Relaxed structures: Fm-3m ScB12(111) on P63mc AlN(10-10)

2 cells of ScB12(111) on 3 of AlN(10-10), with [10-1] along [0001]; the film is strained by +2.7% and −5.0% in the plane and +0.4% along its normal. The learned potential PET-MAD placed the film on the substrate, for up to three pairs of terminations. DFT then relaxed up to 6 Å on each side of the interface, with the rest of the substrate held and the rest of the film rigid, and the same atoms of each slab alone.

The interface (42 Al, 72 B, 42 N and 6 Sc atoms), relaxed in r2SCAN+rVV10:
162
Lattice="0 4.9718 0 -9.3047 0 0 0 0 43.2" pbc="T T F"
N -6.205 3.088 6.577
N -3.103 3.088 6.577
N -0.002 3.088 6.577
Al -6.206 4.838 6.773
Al -3.104 4.838 6.773
Al -0.003 4.838 6.773
Al -7.755 2.504 7.343
Al -4.653 2.504 7.343
Al -1.552 2.504 7.343
N -7.756 0.605 7.406
N -4.655 0.605 7.406
N -1.553 0.605 7.406
N -7.755 3.065 9.216
N -4.654 3.065 9.216
N -1.552 3.065 9.216
Al -7.755 4.949 9.253
Al -4.654 4.949 9.253
Al -1.552 4.949 9.253
N -6.205 0.586 10.103
N -3.103 0.586 10.103
N -0.002 0.586 10.103
Al -6.204 2.49 10.099
Al -3.103 2.49 10.099
Al -0.001 2.49 10.099
N -6.203 3.066 11.897
N -3.102 3.066 11.897
N 0 3.066 11.897
Al -6.203 4.963 11.897
Al -3.102 4.963 11.897
Al 0 4.963 11.897
N -7.754 0.58 12.793
N -4.652 0.58 12.793
N -1.551 0.58 12.793
Al -7.754 2.478 12.793
Al -4.652 2.478 12.793
Al -1.551 2.478 12.793
N -7.754 3.066 14.583
N -4.652 3.066 14.583
N -1.551 3.066 14.583
Al -7.754 4.963 14.583
Al -4.652 4.963 14.583
Al -1.551 4.963 14.583
N -6.203 0.58 15.479
N -3.102 0.58 15.479
N 0 0.58 15.479
Al -6.203 2.478 15.479
Al -3.102 2.478 15.479
Al 0 2.478 15.479
N -6.203 3.066 17.27
N -3.102 3.066 17.27
N 0 3.066 17.27
Al -6.203 4.963 17.27
Al -3.102 4.963 17.27
Al 0 4.963 17.27
N -7.754 0.58 18.165
N -4.652 0.58 18.165
N -1.551 0.58 18.165
Al -7.754 2.478 18.165
Al -4.652 2.478 18.165
Al -1.551 2.478 18.165
N -7.752 3.068 19.945
N -4.65 3.07 19.95
N -1.555 3.065 19.951
Al -7.753 4.962 19.955
Al -4.65 4.965 19.962
Al -1.551 4.964 19.968
Al -6.202 2.486 20.839
Al -0.001 2.475 20.84
N -9.293 0.579 20.862
N -6.204 0.588 20.869
N -3.109 0.584 20.882
Al -3.102 2.484 20.86
N -9.303 3.065 22.604
N -6.204 3.082 22.608
N -3.107 3.074 22.64
Al -6.216 4.957 22.646
Al -9.291 4.941 22.653
Al -3.095 4.949 22.675
N -1.516 0.607 23.497
N -7.759 0.584 23.603
N -4.665 0.583 23.625
Al -7.759 2.508 23.566
Al -4.659 2.51 23.616
Al -1.546 2.512 23.6
B -4.981 0.167 25.046
B -1.627 0.294 25.014
B -7.539 0.356 25.142
B -9.211 2.696 25.444
B -6.166 2.969 25.377
B -3.085 2.871 25.518
B -7.749 3.566 25.494
B -2.824 1.292 25.644
B -4.605 3.587 25.551
B -1.493 3.615 25.587
B -6.197 1.302 25.67
B -9.232 1.1 25.802
B -0.841 0.062 26.695
B -8.382 4.706 26.705
B -5.001 0.848 26.805
B -5.381 2.555 26.862
B -0.458 3.423 26.936
B -3.664 1.878 26.96
Sc -3.139 4.377 27.581
Sc -7.827 1.989 27.665
B -1.262 0.913 28.188
B -5.946 3.401 28.224
B -7.333 4.536 28.181
B -5.587 0.097 28.254
B -2.677 1.914 28.3
B -0.977 2.611 28.315
B -7.936 0.35 29.598
B -0.14 1.124 29.567
B -3.284 2.836 29.598
B -4.792 3.61 29.567
B -1.688 0.237 29.721
B -6.346 1.086 29.718
B -6.34 2.723 29.721
B -1.694 3.572 29.718
B -4.768 0.337 29.756
B -3.267 1.123 29.791
B -0.116 2.823 29.756
B -7.92 3.609 29.791
B -6.997 0.184 31.103
B -0.683 1.884 31.12
B -2.345 2.67 31.103
B -5.335 4.37 31.12
B -2.186 0.977 31.192
B -6.839 3.463 31.192
Sc -4.808 1.902 31.834
Sc -0.156 4.388 31.834
B -7.541 0.954 32.484
B -9.006 1.905 32.519
B -2.889 3.44 32.484
B -4.354 4.391 32.519
B -2.701 0.172 32.56
B -7.353 2.658 32.56
B -4.946 0.325 33.886
B -6.45 1.108 33.861
B -0.293 2.811 33.886
B -1.798 3.594 33.861
B -7.992 0.204 33.975
B -1.753 0.322 34.022
B -3.337 1.048 33.982
B -0.247 1.098 34.042
B -3.34 2.69 33.975
B -6.405 2.808 34.022
B -7.99 3.534 33.982
B -4.9 3.584 34.042
B -4.028 0.161 35.375
B -7.058 1.948 35.397
B -8.681 2.647 35.375
B -2.406 4.434 35.397
B -8.47 0.97 35.462
B -3.818 3.456 35.462
Sc -1.778 1.91 35.914
Sc -6.43 4.395 35.914
B -9.131 0.08 36.663
B -4.664 0.995 36.659
B -5.951 1.924 36.655
B -4.478 2.566 36.663
B -0.012 3.481 36.659
B -1.298 4.41 36.655

The strained slab of Fm-3m ScB12(111) alone (72 B and 6 Sc atoms), relaxed in r2SCAN+rVV10:
78
Lattice="0 4.9718 0 -9.3047 0 0 0 0 25.6" pbc="T T F"
B -1.319 0.629 7.123
B -2.87 1.295 7.053
B -5.971 3.114 7.123
B -7.523 3.781 7.053
B -4.263 0.438 7.358
B -7.395 0.541 7.381
B -8.915 2.924 7.358
B -2.743 3.027 7.381
B -9.001 1.107 7.478
B -5.97 1.374 7.49
B -4.349 3.592 7.478
B -1.317 3.86 7.49
B -0.647 0.148 8.665
B -3.568 2.03 8.656
B -5.299 2.634 8.665
B -8.22 4.515 8.656
B -4.971 0.959 8.831
B -0.319 3.445 8.831
Sc -7.644 1.991 9.46
Sc -2.992 4.477 9.46
B -1.156 0.983 10.088
B -2.579 1.992 10.116
B -5.808 3.469 10.088
B -7.232 4.478 10.116
B -5.532 0.181 10.197
B -0.879 2.667 10.197
B -0.025 1.176 11.45
B -4.678 3.662 11.45
B -7.822 0.403 11.481
B -3.17 2.889 11.481
B -1.573 0.29 11.603
B -4.654 0.39 11.638
B -6.232 1.138 11.601
B -6.226 2.776 11.603
B -0.001 2.876 11.638
B -1.579 3.624 11.601
B -3.153 1.175 11.673
B -7.805 3.661 11.673
B -6.883 0.237 12.986
B -0.569 1.937 13.003
B -2.23 2.723 12.986
B -5.221 4.422 13.003
B -2.072 1.029 13.074
B -6.724 3.515 13.074
Sc -4.694 1.954 13.717
Sc -0.042 4.44 13.717
B -2.587 0.225 14.443
B -7.427 1.006 14.367
B -8.892 1.958 14.402
B -7.239 2.711 14.443
B -2.774 3.492 14.367
B -4.24 4.443 14.402
B -6.336 1.161 15.744
B -1.684 3.647 15.744
B -4.831 0.378 15.768
B -0.179 2.864 15.768
B -7.878 0.257 15.857
B -1.639 0.375 15.905
B -3.223 1.101 15.865
B -0.133 1.151 15.925
B -3.226 2.743 15.857
B -6.291 2.861 15.905
B -7.875 3.587 15.865
B -4.785 3.637 15.925
B -3.914 0.214 17.258
B -8.356 1.022 17.344
B -6.944 2 17.28
B -8.566 2.7 17.258
B -3.703 3.508 17.344
B -2.292 4.486 17.28
Sc -1.663 1.962 17.797
Sc -6.316 4.448 17.797
B -9.016 0.133 18.545
B -4.55 1.047 18.542
B -5.836 1.977 18.538
B -4.364 2.619 18.545
B -9.202 3.533 18.542
B -1.184 4.463 18.538

The interface (42 Al, 72 B, 42 N and 6 Sc atoms), relaxed in r2SCAN+rVV10:
162
Lattice="0 4.9718 0 -9.3047 0 0 0 0 44.8" pbc="T T F"
N -6.205 3.088 7.29
N -3.103 3.088 7.29
N -0.002 3.088 7.29
Al -6.206 4.838 7.486
Al -3.104 4.838 7.486
Al -0.003 4.838 7.486
N -7.756 0.605 8.119
N -4.655 0.605 8.119
N -1.553 0.605 8.119
Al -7.755 2.504 8.056
Al -4.653 2.504 8.056
Al -1.552 2.504 8.056
N -7.755 3.065 9.93
N -4.654 3.065 9.93
N -1.552 3.065 9.93
Al -7.755 4.949 9.966
Al -4.654 4.949 9.966
Al -1.552 4.949 9.966
N -6.205 0.586 10.816
N -3.103 0.586 10.816
N -0.002 0.586 10.816
Al -6.204 2.49 10.812
Al -3.103 2.49 10.812
Al -0.001 2.49 10.812
N -6.203 3.066 12.61
N -3.102 3.066 12.61
N 0 3.066 12.61
Al -6.203 4.963 12.61
Al -3.102 4.963 12.61
Al 0 4.963 12.61
N -7.754 0.58 13.506
N -4.652 0.58 13.506
N -1.551 0.58 13.506
Al -7.754 2.478 13.506
Al -4.652 2.478 13.506
Al -1.551 2.478 13.506
N -7.754 3.066 15.296
N -4.652 3.066 15.296
N -1.551 3.066 15.296
Al -7.754 4.963 15.296
Al -4.652 4.963 15.296
Al -1.551 4.963 15.296
N -6.203 0.58 16.192
N -3.102 0.58 16.192
N 0 0.58 16.192
Al -6.203 2.478 16.192
Al -3.102 2.478 16.192
Al 0 2.478 16.192
N -6.203 3.066 17.982
N -3.102 3.066 17.982
N 0 3.066 17.982
Al -6.203 4.963 17.982
Al -3.102 4.963 17.982
Al 0 4.963 17.982
N -7.754 0.58 18.878
N -4.652 0.58 18.878
N -1.551 0.58 18.878
Al -7.754 2.478 18.878
Al -4.652 2.478 18.878
Al -1.551 2.478 18.878
N -7.786 3.07 20.649
N -4.646 3.076 20.632
N -1.545 3.064 20.684
Al -7.771 4.966 20.681
Al -4.64 4.967 20.671
Al -1.549 4.969 20.71
N -6.199 0.597 21.541
Al -6.211 2.48 21.461
Al -3.117 2.481 21.541
N -3.11 0.584 21.626
Al -9.303 2.478 21.6
N -9.3 0.573 21.658
N -6.223 3.123 23.175
Al -6.192 0.009 23.329
N -3.164 3.09 23.3
N -9.294 3.053 23.418
Al -3.12 0.004 23.468
Al -9.285 4.953 23.499
Al -4.749 2.55 24.14
Al -7.66 2.507 24.21
Al -1.629 2.468 24.244
N -7.67 0.589 24.321
N -4.697 0.644 24.348
N -1.565 0.568 24.389
B -7.062 0.888 25.766
B -5.117 1.159 25.827
B -1.77 4.907 25.874
B -6.306 2.454 25.964
B -2.071 3.232 26.097
B -0.588 3.769 26.358
Sc -4.523 3.834 26.843
Sc -0.14 1.403 26.915
B -7.302 4.938 27.198
B -2.44 0.632 27.292
B -4.114 1.274 27.261
B -2.668 2.331 27.345
B -6.877 3.262 27.369
B -8.612 3.76 27.392
B -6.208 4.646 28.578
B -4.708 0.46 28.681
B -7.773 0.654 28.74
B -1.579 2.207 28.748
B -7.797 2.311 28.686
B -1.518 0.5 28.822
B -0.072 3.002 28.779
B -3.11 3.106 28.814
B -3.107 4.737 28.766
B -4.645 2.152 28.881
B -6.152 2.961 28.898
B -9.297 4.712 28.868
B -3.808 0.673 30.168
B -2.115 1.373 30.223
B -8.392 3.165 30.204
B -6.745 3.925 30.211
B -3.574 2.357 30.285
B -8.206 4.886 30.251
Sc -6.27 1.422 30.911
Sc -1.618 3.908 30.911
B -1.12 1.436 31.598
B -8.935 2.357 31.57
B -5.772 3.922 31.598
B -4.283 4.842 31.57
B -8.782 0.647 31.653
B -4.129 3.133 31.653
B -7.804 2.2 32.931
B -3.152 4.686 32.931
B -1.644 0.488 32.962
B -6.296 2.974 32.962
B -7.78 0.501 33.119
B -4.7 0.601 33.084
B -4.706 2.238 33.082
B -3.128 2.987 33.119
B -0.048 3.087 33.084
B -0.054 4.724 33.082
B -1.627 2.201 33.154
B -6.28 4.687 33.154
B -0.769 0.667 34.441
B -5.421 3.153 34.441
B -8.412 1.408 34.481
B -3.76 3.894 34.481
B -0.567 2.36 34.56
B -5.219 4.846 34.56
Sc -3.22 1.418 35.097
Sc -7.873 3.904 35.097
B -5.976 2.355 35.805
B -1.324 4.841 35.805
B -7.446 1.431 35.935
B -2.793 3.917 35.935
B -5.738 0.666 35.957
B -1.085 3.152 35.957
B -4.989 1.921 37.128
B -0.337 4.407 37.128
B -8.201 0.307 37.221
B -3.549 2.793 37.221
B -2.095 0.346 37.253
B -1.973 2.112 37.269
B -6.748 2.832 37.253
B -6.625 4.598 37.269
B -5.079 0.25 37.564
B -8.164 1.981 37.58
B -0.426 2.736 37.564
B -3.512 4.467 37.58

The strained slab of Fm-3m ScB12(111) alone (72 B and 6 Sc atoms), relaxed in r2SCAN+rVV10:
78
Lattice="0 4.9718 0 -9.3047 0 0 0 0 25.6" pbc="T T F"
B -6.65 0.751 7.039
B -1.997 3.237 7.04
B -5.144 1.315 7.072
B -6.393 2.31 7.089
B -0.492 3.804 7.073
B -1.742 4.797 7.089
Sc -9.283 1.368 7.65
Sc -4.629 3.857 7.649
B -2.64 2.307 8.218
B -7.29 4.792 8.218
B -4.031 1.327 8.32
B -8.681 3.811 8.319
B -2.331 0.667 8.388
B -6.981 3.153 8.386
B -4.692 0.377 9.634
B -1.548 2.052 9.56
B -0.04 2.864 9.633
B -6.199 4.537 9.561
B -7.782 0.526 9.725
B -7.774 2.172 9.724
B -3.13 3.013 9.725
B -3.122 4.659 9.726
B -1.529 0.378 9.898
B -4.67 2.054 9.942
B -6.181 2.862 9.898
B -0.018 4.542 9.941
B -3.829 0.641 11.135
B -8.482 3.128 11.134
B -2.119 1.393 11.191
B -6.771 3.878 11.191
B -3.578 2.333 11.256
B -8.23 4.82 11.255
Sc -6.294 1.392 11.896
Sc -1.642 3.878 11.896
B -8.806 0.617 12.638
B -1.144 1.406 12.583
B -8.959 2.326 12.555
B -4.153 3.103 12.638
B -5.796 3.892 12.583
B -4.307 4.812 12.555
B -1.668 0.458 13.947
B -7.828 2.17 13.916
B -6.32 2.943 13.947
B -3.176 4.656 13.916
B -7.804 0.471 14.104
B -4.724 0.571 14.069
B -4.73 2.208 14.067
B -1.651 2.171 14.139
B -3.152 2.957 14.104
B -0.072 3.057 14.069
B -6.304 4.657 14.139
B -0.078 4.694 14.067
B -0.793 0.637 15.426
B -5.445 3.123 15.426
B -8.436 1.378 15.466
B -0.591 2.33 15.545
B -3.783 3.864 15.466
B -5.243 4.816 15.545
Sc -3.244 1.388 16.082
Sc -7.897 3.874 16.082
B -6 2.325 16.79
B -1.348 4.811 16.79
B -5.761 0.636 16.942
B -7.469 1.401 16.921
B -1.109 3.122 16.942
B -2.817 3.887 16.921
B -5.013 1.891 18.113
B -0.36 4.377 18.113
B -8.225 0.277 18.206
B -2.119 0.316 18.238
B -6.771 2.802 18.238
B -3.572 2.763 18.206
B -1.997 2.082 18.254
B -6.649 4.568 18.254
B -5.103 0.22 18.549
B -0.45 2.706 18.549
B -8.188 1.951 18.565
B -3.536 4.437 18.565
